Relaxed structures: R-3m Cs2O(10-14) on P-1 Nb2Se9(001)

2 cells of Cs2O(10-14) on 1 of Nb2Se9(001), with [20-2-1] along [100]; the film is strained by +3.7% and −0.5% in the plane and −1.1% along its normal. The learned potential PET-MAD placed the film on the substrate, for up to three pairs of terminations. DFT then relaxed up to 6 Å on each side of the interface, with the rest of the substrate held and the rest of the film rigid, and the same atoms of each slab alone.

The interface (28 Cs, 12 Nb, 14 O and 54 Se atoms), relaxed in r2SCAN+rVV10:
108
Lattice="8.2038 0 0 -0.3284 8.3788 0 0 0 60.48" pbc="T T F"
Se 4.675 4.086 7.025
Se 6.632 2.851 7.071
Se 4.175 0.456 8.95
Se 1.272 1.839 9.105
Nb 5.068 2.656 9.07
Se 2.613 3.654 9.785
Se 7.257 2.112 10.346
Nb 2.874 1.456 11.263
Se 1.624 7.335 11.276
Se 5.158 2.912 11.618
Se 3.614 7.69 12.417
Se 0.768 2.373 12.548
Se 7.099 7.564 13.195
Nb 1.726 0.139 13.611
Se 2.809 2.484 13.736
Se 6.255 0.404 14.839
Se 1.556 6.188 15.032
Se 5.1 5.219 15.061
Se 7.135 4.107 15.15
Nb 7.185 6.673 15.793
Se 0.462 0.718 15.917
Se 2.603 8.114 15.937
Se 2.404 3.19 17.334
Se 4.873 2.207 17.353
Nb 6.026 4.631 17.477
Se 6.077 7.197 18.12
Se 3.451 5.116 18.239
Se -0.092 6.084 18.209
Se 7.284 2.521 18.432
Se 2.609 0.326 19.597
Nb 3.589 2.774 19.651
Se 6.09 3.762 20.071
Se 4.573 0.605 20.811
Se 1.398 3.684 20.794
Se 8.084 0.526 21.534
Nb 2.382 1.514 21.954
Se 3.361 3.963 22.008
Se 6.89 1.768 23.174
Se 5.734 6.583 23.396
Se 2.191 7.551 23.366
Se 7.77 5.47 23.485
Nb 7.82 8.036 24.128
Se 3.567 1.099 24.272
Se 1.097 2.082 24.252
Se 5.508 3.57 25.688
Se 3.039 4.553 25.668
Nb 6.661 5.995 25.812
Se 7.04 0.181 26.455
Se 0.543 7.448 26.544
Se 4.086 6.48 26.574
Se 7.919 3.884 26.766
Se 3.202 1.733 27.776
Nb 4.226 4.117 27.983
Se 6.728 5.11 28.409
Se 5.228 1.861 28.986
Se 2.032 4.929 29.264
Se 0.724 1.605 29.69
Nb 3.09 2.691 30.231
Se 4.033 5.148 30.428
Se 6.891 2.334 31.176
Se 3.356 0.343 31.506
Nb 0.758 1.088 32.139
Se 4.621 2.195 32.364
Se 1.648 3.056 33.117
Se 0.753 7.195 33.219
Se 6.823 8.162 33.487
Cs 4.123 5.376 35.114
Cs 4.552 1.148 35.803
Cs 1.02 0.998 36.303
Cs 0.775 5.142 36.301
O 2.801 7.32 36.695
O 3.051 3.272 36.758
Cs 6.38 3.09 38.984
Cs 6.23 7.254 38.953
O 0.213 1.013 39.111
O 0.045 5.198 39.105
Cs 2.125 3.154 39.223
Cs 1.97 7.293 39.2
Cs 4.221 0.941 41.907
Cs 8.069 1.086 41.852
O 6.061 3.115 41.881
Cs 4.057 5.13 41.907
Cs 7.905 5.275 41.852
O 5.897 7.304 41.881
O 3.94 1.02 44.731
Cs 5.784 3.18 44.702
O 3.776 5.21 44.731
Cs 5.62 7.37 44.702
Cs 1.936 3.036 44.757
Cs 1.772 7.225 44.757
Cs 8.019 0.941 47.607
Cs 3.664 1.086 47.552
O 1.655 3.115 47.581
Cs 7.855 5.13 47.607
Cs 3.499 5.275 47.552
O 1.491 7.304 47.581
Cs 5.655 3.096 50.241
Cs 5.491 7.286 50.241
Cs 1.353 3.147 50.424
Cs 1.189 7.336 50.424
O 7.706 1.029 50.482
O 7.542 5.218 50.482
O 4.752 3.185 52.81
O 4.588 7.375 52.81
Cs 6.89 1.061 53.186
Cs 6.726 5.25 53.186
Cs 3.22 1.051 53.451
Cs 3.056 5.241 53.451

The strained slab of R-3m Cs2O(10-14) alone (28 Cs and 14 O atoms), relaxed in r2SCAN+rVV10:
42
Lattice="8.2038 0 0 -0.3284 8.3788 0 0 0 30.72" pbc="T T F"
Cs 4.568 1.015 6.676
Cs 4.404 5.204 6.678
Cs 0.911 0.988 6.921
Cs 0.746 5.178 6.923
O 2.871 3.069 7.248
O 2.706 7.258 7.249
O 0.119 1.048 9.607
O -0.041 5.237 9.61
Cs 6.305 3.11 9.67
Cs 6.141 7.298 9.67
Cs 1.984 3.154 9.866
Cs 1.821 7.345 9.866
Cs 4.181 0.969 12.535
Cs 8.029 1.114 12.48
O 6.021 3.143 12.509
Cs 4.017 5.159 12.535
Cs 7.865 5.303 12.48
O 5.857 7.332 12.509
Cs 5.744 3.209 15.33
Cs 5.58 7.398 15.33
O 3.9 1.048 15.359
Cs 1.896 3.064 15.385
O 3.736 5.238 15.359
Cs 1.732 7.253 15.385
Cs 7.979 0.969 18.235
Cs 3.623 1.114 18.18
O 1.615 3.143 18.209
Cs 7.815 5.159 18.235
Cs 3.459 5.303 18.18
O 1.451 7.332 18.209
Cs 5.615 3.125 20.869
Cs 5.451 7.314 20.869
O 7.666 1.057 21.11
Cs 1.313 3.175 21.052
O 7.502 5.246 21.11
Cs 1.149 7.364 21.052
O 4.712 3.213 23.438
O 4.548 7.403 23.438
Cs 6.85 1.089 23.814
Cs 6.686 5.279 23.814
Cs 3.18 1.079 24.079
Cs 3.016 5.269 24.079
